Relaxed structures: I-42d AgAlS2(101) on F-43m GaAs(110)

2 cells of AgAlS2(101) on 3 of GaAs(110), with [010] along [001]; the film is strained by +1.9% and −1.0% in the plane and −0.2% along its normal. The learned potential PET-MAD placed the film on the substrate, for up to three pairs of terminations. DFT then relaxed up to 6 Å on each side of the interface, with the rest of the substrate held and the rest of the film rigid, and the same atoms of each slab alone.

The strained slab of I-42d AgAlS2(101) alone (16 Ag, 16 Al and 32 S atoms), relaxed in r2SCAN+rVV10:
64
Lattice="0 5.6497 0 -11.9848 0 0 0 0 32" pbc="T T F"
S -0.121 0.356 6.663
S -6.113 3.18 6.663
S -3.759 0.187 7.452
S -9.751 3.012 7.453
Al -7.732 2.166 7.665
Al -1.739 4.991 7.665
Al -11.482 1.795 8.222
Al -5.489 4.62 8.222
S -7.306 0.298 8.76
S -1.315 3.123 8.759
Ag -3.346 1.688 9.438
Ag -9.338 4.514 9.439
S -11.022 0.663 10.141
S -5.029 3.488 10.141
Ag -6.881 1.843 10.736
Ag -0.889 4.667 10.736
S -2.865 0.405 11.601
S -8.857 3.23 11.601
Al -10.575 1.828 12.013
Al -4.583 4.653 12.013
S -6.428 0.156 12.629
S -0.435 2.981 12.629
Al -2.277 1.828 13.252
Al -8.27 4.653 13.252
S -9.992 0.407 13.66
S -4 3.232 13.66
Ag -5.966 1.837 14.494
Ag -11.958 4.662 14.494
S -1.834 0.645 15.118
S -7.826 3.47 15.118
Ag -9.694 1.849 15.745
Ag -3.701 4.674 15.745
S -5.68 0.401 16.586
S -11.673 3.226 16.586
Al -1.415 1.828 16.991
Al -7.407 4.653 16.991
S -9.253 0.156 17.607
S -3.26 2.981 17.607
Al -5.102 1.828 18.23
Al -11.095 4.653 18.23
S -0.832 0.407 18.638
S -6.824 3.232 18.638
Ag -8.791 1.837 19.472
Ag -2.798 4.662 19.472
S -4.659 0.645 20.096
S -10.651 3.47 20.096
Ag -0.507 1.817 20.739
Ag -6.499 4.642 20.739
S -8.45 0.411 21.562
S -2.458 3.235 21.562
Al -4.173 1.822 21.954
Al -10.165 4.647 21.954
S -0.036 0.132 22.594
S -6.028 2.957 22.594
Al -7.832 1.749 23.317
Al -1.84 4.574 23.317
S -3.687 0.276 23.548
S -9.679 3.101 23.548
Ag -0.002 2.131 24.078
Ag -5.995 4.956 24.078
Ag -2.762 2.009 24.855
Ag -8.755 4.834 24.855
S -7.332 0.985 25.333
S -1.339 3.81 25.333

The interface (16 Ag, 16 Al, 36 As, 36 Ga and 32 S atoms), relaxed in r2SCAN+rVV10:
136
Lattice="0 5.6497 0 -11.9848 0 0 0 0 57.6" pbc="T T F"
As -7.998 1.229 7.275
As -4.003 1.229 7.275
As -0.008 1.229 7.275
Ga -9.995 2.421 7.944
Ga -6 2.421 7.944
Ga -2.005 2.421 7.944
Ga -7.991 0.015 9.428
Ga -3.996 0.015 9.428
Ga -0.001 0.015 9.428
As -9.99 4.246 9.528
As -5.995 4.246 9.528
As -2 4.246 9.528
As -7.991 1.387 11.494
As -3.996 1.387 11.494
As -0.001 1.387 11.494
Ga -9.987 2.811 11.525
Ga -5.992 2.811 11.525
Ga -1.998 2.811 11.525
Ga -7.99 0 13.507
Ga -3.995 0 13.507
Ga 0 0 13.507
As -9.987 4.237 13.507
As -5.992 4.237 13.507
As -1.997 4.237 13.507
As -7.99 1.412 15.505
As -3.995 1.412 15.505
As 0 1.412 15.505
Ga -9.987 2.825 15.505
Ga -5.992 2.825 15.505
Ga -1.997 2.825 15.505
Ga -7.99 0 17.502
Ga -3.995 0 17.502
Ga 0 0 17.502
As -9.987 4.237 17.502
As -5.992 4.237 17.502
As -1.997 4.237 17.502
As -7.99 1.412 19.5
As -3.995 1.412 19.5
As 0 1.412 19.5
Ga -9.987 2.825 19.5
Ga -5.992 2.825 19.5
Ga -1.997 2.825 19.5
Ga -7.99 0 21.497
Ga -3.995 0 21.497
Ga 0 0 21.497
As -9.987 4.237 21.497
As -5.992 4.237 21.497
As -1.997 4.237 21.497
As -7.99 1.412 23.495
As -3.995 1.412 23.495
As 0 1.412 23.495
Ga -9.987 2.825 23.495
Ga -5.992 2.825 23.495
Ga -1.997 2.825 23.495
Ga -7.986 0.039 25.54
As -9.957 4.236 25.501
As -6.019 4.227 25.503
As -2.013 4.239 25.479
Ga -11.973 5.618 25.454
Ga -4.023 5.644 25.482
As -11.933 1.488 27.382
As -4.048 1.456 27.471
Ga -2.003 2.795 27.457
Ga -9.925 2.861 27.536
As -7.997 1.369 27.632
Ga -6.06 2.877 27.561
Ga -11.958 5.361 28.951
Ga -4.003 5.318 29.08
As -1.93 4.154 29.497
Ga -8.066 5.461 29.611
As -10.065 4.071 29.65
As -6.014 4.116 29.665
Ag -6.049 2.151 31.424
S -8.243 0.799 31.761
Ag -9.954 2.7 31.838
S -3.52 2.75 31.989
Ag -1.902 4.723 32.053
Ag -4.542 4.731 33.132
S -0.763 0.808 33.322
S -6.828 3.614 33.497
Al -8.444 5.145 33.674
Al -2.621 2.015 33.858
S -10.336 3.921 34.1
S -4.414 0.92 34.727
Al -0.169 5.017 34.954
Al -6.306 2.131 35.09
S -1.823 3.517 35.385
S -8.069 0.794 35.473
Ag -10.02 2.358 36.13
Ag -3.731 4.747 36.412
S -11.743 0.504 36.891
S -5.751 3.329 36.891
Ag -1.626 2.126 37.518
Ag -7.619 4.951 37.518
S -3.605 0.748 38.358
S -9.598 3.573 38.358
Al -5.332 2.146 38.764
Al -11.325 4.971 38.764
S -7.177 0.993 39.379
S -1.185 3.818 39.379
Al -9.019 2.146 40.002
Al -3.027 4.971 40.002
S -10.742 0.743 40.411
S -4.749 3.568 40.411
Ag -0.723 2.137 41.245
Ag -6.715 4.962 41.245
S -2.583 0.504 41.869
S -8.576 3.329 41.869
Ag -4.451 2.126 42.496
Ag -10.443 4.951 42.496
S -6.43 0.748 43.336
S -0.438 3.573 43.336
Al -8.157 2.146 43.741
Al -2.164 4.971 43.741
S -10.002 0.993 44.357
S -4.01 3.818 44.357
Al -11.844 2.146 44.98
Al -5.852 4.971 44.98
S -1.581 0.743 45.388
S -7.574 3.568 45.388
Ag -3.553 2.12 46.257
Ag -9.545 4.945 46.257
S -5.408 0.485 46.854
S -11.401 3.31 46.854
Ag -7.102 2.292 47.54
Ag -1.109 5.117 47.54
S -9.112 0.849 48.227
S -3.12 3.674 48.227
Al -10.932 2.17 48.774
Al -4.939 4.995 48.774
Al -2.694 1.787 49.294
Al -8.687 4.612 49.294
S -0.675 0.952 49.54
S -6.667 3.776 49.54
S -4.31 0.792 50.321
S -10.303 3.617 50.321

The strained slab of I-42d AgAlS2(101) alone (16 Ag, 16 Al and 32 S atoms), relaxed in r2SCAN+rVV10:
64
Lattice="0 5.6497 0 -11.9848 0 0 0 0 32" pbc="T T F"
S -9.1 0.18 6.678
S -3.107 3.005 6.677
Ag -7.69 2.01 7.099
Ag -1.697 4.835 7.099
Ag -10.432 1.892 7.908
Ag -4.44 4.717 7.908
S -0.744 0.88 8.439
S -6.737 3.705 8.439
Al -2.585 2.237 8.685
Al -8.577 5.062 8.685
S -4.391 1.039 9.412
S -10.383 3.864 9.412
Al -6.248 2.171 10.043
Al -0.256 4.996 10.043
S -7.956 0.753 10.431
S -1.964 3.578 10.431
Ag -9.904 2.17 11.261
Ag -3.912 4.995 11.261
S -11.757 0.523 11.9
S -5.764 3.348 11.9
Ag -1.639 2.144 12.527
Ag -7.632 4.969 12.527
S -3.618 0.767 13.368
S -9.611 3.592 13.368
Al -5.345 2.165 13.773
Al -11.338 4.99 13.773
S -7.191 1.012 14.388
S -1.198 3.837 14.388
Al -9.033 2.165 15.012
Al -3.04 4.99 15.012
S -10.755 0.762 15.42
S -4.762 3.586 15.42
Ag -0.736 2.156 16.254
Ag -6.729 4.981 16.254
S -2.597 0.523 16.878
S -8.589 3.348 16.878
Ag -4.464 2.144 17.505
Ag -10.457 4.969 17.505
S -6.443 0.767 18.345
S -0.451 3.592 18.345
Al -8.17 2.165 18.75
Al -2.178 4.99 18.75
S -10.015 1.012 19.366
S -4.023 3.837 19.366
Al -11.857 2.165 19.989
Al -5.865 4.99 19.989
S -1.595 0.762 20.398
S -7.587 3.586 20.398
Ag -3.566 2.138 21.266
Ag -9.559 4.963 21.266
S -5.422 0.504 21.863
S -11.414 3.329 21.863
Ag -7.115 2.311 22.549
Ag -1.123 5.136 22.549
S -9.126 0.868 23.236
S -3.133 3.692 23.236
Al -10.945 2.189 23.783
Al -4.953 5.014 23.783
Al -2.708 1.806 24.303
Al -8.7 4.63 24.303
S -0.688 0.97 24.55
S -6.681 3.795 24.55
S -4.324 0.811 25.33
S -10.316 3.636 25.33
